Relaxed crystal structures

Cs2Cm2O5 (Fmmm), relaxed in r2SCAN:
{"group": "Fmmm", "cell": {"a": 6.524, "b": 15.041, "c": 17.923}, "sites": [["Cs", "16m", 0, 0.1506, 0.1345], ["Cm", "8h", 0, 0.3429, 0], ["Cm", "8i", 0, 0, 0.3269], ["O", "8d", 0.25, 0, 0.25], ["O", "8e", 0.25, 0.25, 0], ["O", "8g", 0.1029, 0, 0], ["O", "16m", 0, 0.1304, 0.3803]]}

Cs2Cm2O5 (Imma), relaxed in r2SCAN:
{"group": "Imma", "cell": {"a": 6.369, "b": 17.572, "c": 6.372}, "sites": [["Cs", "8h", 0, 0.1199, 0.4963], ["Cm", "4a", 0, 0, 0], ["Cm", "4e", 0, 0.25, 0.0317], ["O", "4c", 0.25, 0.25, 0.25], ["O", "8g", 0.25, 0.0019, 0.25], ["O", "8h", 0, 0.1339, 0.9782]]}

Cs2Cm2O5 (Pbam), relaxed in r2SCAN:
{"group": "Pbam", "cell": {"a": 6.559, "b": 12.885, "c": 4.349}, "sites": [["Cs", "4g", 0.2165, 0.3796, 0], ["Cm", "4h", 0.1863, 0.1406, 0.5], ["O", "4g", 0.213, 0.1279, 0], ["O", "4h", -0.0463, 0.2594, 0.5], ["O", "2b", 0, 0, 0.5]]}

Cs2Cm2O5 (P2/m), relaxed in r2SCAN:
{"group": "P2/m", "cell": {"a": 6.464, "b": 3.812, "c": 13.97, "beta": 95.26}, "sites": [["Cm", "2m", 0.6887, 0, 0.1122], ["Cm", "2n", 0.1885, 0.5, 0.1113], ["O", "2m", 0.3434, 0, 0.0556], ["O", "2n", 0.8407, 0.5, 0.0583], ["O", "2m", 0.0439, 0, 0.192], ["O", "2n", 0.5238, 0.5, 0.1978], ["Cs", "2m", 0.3998, 0, 0.3499], ["Cs", "2n", 0.9009, 0.5, 0.3566], ["O", "2m", 0.1064, 0, 0.4851]]}

Cs2Cm2O5 (P-1), relaxed in r2SCAN:
{"group": "P-1", "cell": {"a": 8.754, "b": 7.13, "c": 13.793, "alpha": 86.13, "beta": 114.05, "gamma": 89.82}, "sites": [["Cs", "2i", 0.1488, 0.8917, 0.6735], ["Cs", "2i", 0.1881, 0.3884, 0.6719], ["Cs", "2i", 0.3299, 0.5398, 0.3253], ["Cs", "2i", 0.3499, 0.0379, 0.3336], ["Cm", "2i", 0.0628, 0.8878, 0.9065], ["Cm", "2i", 0.0652, 0.3868, 0.9056], ["Cm", "2i", 0.4321, 0.6123, 0.0913], ["Cm", "2i", 0.4361, 0.1127, 0.0936], ["O", "2i", 0.0106, 0.3466, 0.2069], ["O", "2i", 0.0112, 0.8474, 0.21], ["O", "2i", 0.1472, 0.6197, 0.0363], ["O", "2i", 0.1485, 0.1196, 0.0355], ["O", "2i", 0.2223, 0.1498, 0.504], ["O", "2i", 0.3416, 0.2751, 0.515], ["O", "2i", 0.3501, 0.8794, 0.9625], ["O", "2i", 0.3521, 0.3797, 0.9635], ["O", "2i", 0.4882, 0.6519, 0.7909], ["O", "2i", 0.4889, 0.1548, 0.7953]]}

Cs2Cm2O5 (C2/m), relaxed in r2SCAN:
{"group": "C2/m", "cell": {"a": 25.038, "b": 3.66, "c": 16.656, "beta": 98.27}, "sites": [["Cs", "4i", 0.069, 0, 0.1102], ["Cs", "4i", 0.0881, 0, 0.8702], ["Cs", "4i", 0.19, 0, 0.7092], ["Cs", "4i", 0.2727, 0, 0.9024], ["Cm", "4i", 0.041, 0, 0.3421], ["Cm", "4i", 0.1885, 0, 0.4986], ["Cm", "4i", 0.3403, 0, 0.6951], ["Cm", "4i", 0.4373, 0, 0.4296], ["O", "4i", 0.0557, 0, 0.6464], ["O", "4i", 0.1314, 0, 0.381], ["O", "4i", 0.1841, 0, 0.2344], ["O", "4i", 0.2756, 0, 0.5726], ["O", "4i", 0.3214, 0, 0.0677], ["O", "4i", 0.3226, 0, 0.1528], ["O", "4i", 0.3468, 0, 0.4364], ["O", "4i", 0.4349, 0, 0.736], ["O", "4i", 0.4668, 0, 0.5659], ["O", "4i", 0.4813, 0, 0.0275]]}
